Relaxed structures: Cmcm HfTe5(010) on Pnma IrGe(101)

2 cells of HfTe5(010) on 4 of IrGe(101), with [100] along [10-1]; the film is strained by +4.8% and +3.6% in the plane and −2.0% along its normal. The learned potential PET-MAD placed the film on the substrate, for up to three pairs of terminations. DFT then relaxed up to 6 Å on each side of the interface, with the rest of the substrate held and the rest of the film rigid, and the same atoms of each slab alone.

The interface (48 Ge, 8 Hf, 48 Ir and 40 Te atoms), relaxed in r2SCAN+rVV10:
144
Lattice="0 8.3684 0 -14.2032 0 0 0 0 38.4" pbc="T T F"
Ge -13.325 4.125 6.563
Ge -9.774 4.125 6.563
Ge -6.224 4.125 6.563
Ge -2.673 4.125 6.563
Ge -13.321 0.563 7.095
Ge -9.77 0.563 7.095
Ge -6.219 0.563 7.095
Ge -2.669 0.563 7.095
Ir -11.548 2.366 7.258
Ir -7.997 2.366 7.258
Ir -4.447 2.366 7.258
Ir -0.896 2.366 7.258
Ir -13.318 6.476 7.41
Ir -9.767 6.476 7.41
Ir -6.216 6.476 7.41
Ir -2.666 6.476 7.41
Ir -11.544 -0.001 8.903
Ir -7.993 -0.001 8.903
Ir -4.442 -0.001 8.903
Ir -0.891 -0.001 8.903
Ir -13.318 4.107 9.008
Ir -9.767 4.107 9.008
Ir -6.216 4.107 9.008
Ir -2.665 4.107 9.008
Ge -11.542 5.872 9.004
Ge -7.991 5.872 9.004
Ge -4.44 5.872 9.004
Ge -0.889 5.872 9.004
Ge -11.539 2.381 9.701
Ge -7.989 2.381 9.701
Ge -4.438 2.381 9.701
Ge -0.887 2.381 9.701
Ge -13.318 0.283 10.627
Ge -9.767 0.283 10.627
Ge -6.217 0.283 10.627
Ge -2.666 0.283 10.627
Ge -13.314 5.189 11.284
Ge -9.763 5.189 11.284
Ge -6.212 5.189 11.284
Ge -2.662 5.189 11.284
Ir -13.314 2.697 11.408
Ir -9.763 2.697 11.408
Ir -6.212 2.697 11.408
Ir -2.662 2.697 11.408
Ir -11.539 6.907 11.36
Ir -7.988 6.907 11.36
Ir -4.438 6.907 11.36
Ir -0.887 6.907 11.36
Ir -13.342 0.432 13.133
Ir -9.759 0.439 13.123
Ir -6.219 0.439 13.123
Ir -2.635 0.432 13.133
Ir -11.534 4.632 13.073
Ir -4.442 4.631 13.073
Ir -0.887 4.628 13.128
Ir -7.989 4.68 13.078
Ge -11.55 2.14 13.2
Ge -4.427 2.14 13.2
Ge -7.989 2.167 13.176
Ge -0.887 2.158 13.218
Ge -11.524 7.061 13.811
Ge -4.453 7.061 13.81
Ge -7.988 7.077 13.854
Ge -0.887 7.056 13.856
Ge -13.3 4.931 14.775
Ge -2.676 4.932 14.776
Ge -9.768 4.974 14.777
Ge -6.208 4.974 14.776
Ir -7.987 3.239 15.422
Ge -13.316 1.447 15.495
Ge -2.66 1.448 15.493
Ge -9.792 1.497 15.46
Ge -6.183 1.496 15.459
Ir -11.556 3.22 15.512
Ir -4.42 3.22 15.512
Ir -0.886 3.191 15.6
Ir -13.251 7.334 15.559
Ir -2.726 7.334 15.559
Ir -9.784 7.402 15.579
Ir -6.191 7.402 15.578
Ir -7.987 0.958 17.041
Ge -0.887 6.565 17.096
Ir -0.888 0.624 17.201
Ir -9.656 5.042 17.243
Ir -6.319 5.041 17.242
Ir -11.562 0.938 17.28
Ir -4.413 0.938 17.28
Ir -13.078 5.015 17.302
Ir -2.898 5.015 17.302
Ge -11.438 6.848 17.338
Ge -4.538 6.849 17.339
Ge -7.987 6.886 17.316
Ge -11.285 3.3 17.931
Ge -7.988 3.272 17.898
Ge -4.692 3.299 17.931
Ge -0.885 3.241 17.987
Te -13.409 0.908 19.222
Te -2.568 0.909 19.224
Te -13.581 5.388 19.794
Te -2.393 5.383 19.795
Hf -0.881 3.085 20.797
Te -7.994 7.417 20.809
Te -7.977 3.192 20.858
Hf -0.888 7.581 21.034
Te -10.607 5.315 21.412
Te -5.362 5.329 21.427
Te -10.535 1.096 21.468
Te -5.437 1.113 21.478
Te -3.486 3.149 22.467
Te -12.462 3.162 22.453
Te -12.428 7.473 22.569
Te -3.561 7.458 22.567
Hf -7.989 1.104 23
Hf -7.989 5.332 22.951
Te -0.883 5.294 23.003
Te -0.889 1.205 23.103
Te -9.363 3.213 24.58
Te -6.626 3.22 24.592
Te -9.363 7.398 24.58
Te -6.626 7.404 24.592
Te -13.725 3.225 26.655
Te -2.261 3.213 26.659
Te -13.725 7.41 26.655
Te -2.261 7.397 26.659
Te -8.021 1.139 28.057
Te -8.021 5.323 28.057
Hf -0.889 1.128 28.31
Hf -0.889 5.312 28.31
Te -10.632 3.24 28.679
Te -5.326 3.225 28.695
Te -10.632 7.424 28.679
Te -5.326 7.409 28.695
Te -12.415 1.145 29.772
Te -3.538 1.136 29.781
Te -12.415 5.329 29.772
Te -3.538 5.321 29.781
Hf -7.992 3.232 30.174
Hf -7.992 7.417 30.174
Te -0.925 3.215 30.433
Te -0.925 7.399 30.433
Te -9.361 1.142 31.834
Te -6.626 1.136 31.831
Te -9.361 5.327 31.834
Te -6.626 5.32 31.831

The strained slab of Cmcm HfTe5(010) alone (8 Hf and 40 Te atoms), relaxed in r2SCAN+rVV10:
48
Lattice="0 8.3684 0 -14.2032 0 0 0 0 25.6" pbc="T T F"
Te -13.723 1.141 6.554
Te -2.259 1.144 6.554
Te -13.722 5.325 6.555
Te -2.259 5.328 6.554
Te -8.012 3.229 7.991
Te -8.012 7.413 7.991
Hf -0.888 3.234 8.189
Hf -0.888 7.419 8.189
Te -10.611 1.139 8.626
Te -5.36 1.144 8.634
Te -10.61 5.324 8.626
Te -5.359 5.328 8.635
Te -12.464 3.232 9.695
Te -3.506 3.238 9.702
Te -12.464 7.417 9.696
Te -3.506 7.423 9.7
Hf -7.991 1.137 10.127
Hf -7.991 5.321 10.127
Te -0.909 1.141 10.327
Te -0.908 5.325 10.327
Te -9.364 3.225 11.755
Te -6.628 3.231 11.767
Te -9.364 7.409 11.755
Te -6.628 7.416 11.767
Te -13.727 3.237 13.83
Te -2.263 3.225 13.834
Te -13.727 7.421 13.83
Te -2.263 7.409 13.834
Te -8.023 1.15 15.232
Te -8.023 5.334 15.232
Hf -0.891 1.139 15.485
Hf -0.891 5.324 15.485
Te -5.328 3.237 15.87
Te -10.634 3.251 15.854
Te -10.634 7.436 15.854
Te -5.328 7.421 15.87
Te -12.417 1.157 16.947
Te -12.417 5.341 16.947
Te -3.539 1.148 16.957
Te -3.539 5.332 16.957
Hf -7.994 3.244 17.349
Hf -7.994 7.428 17.349
Te -0.927 3.227 17.608
Te -0.927 7.411 17.608
Te -6.628 1.147 19.006
Te -9.363 1.154 19.009
Te -9.363 5.338 19.009
Te -6.628 5.332 19.006
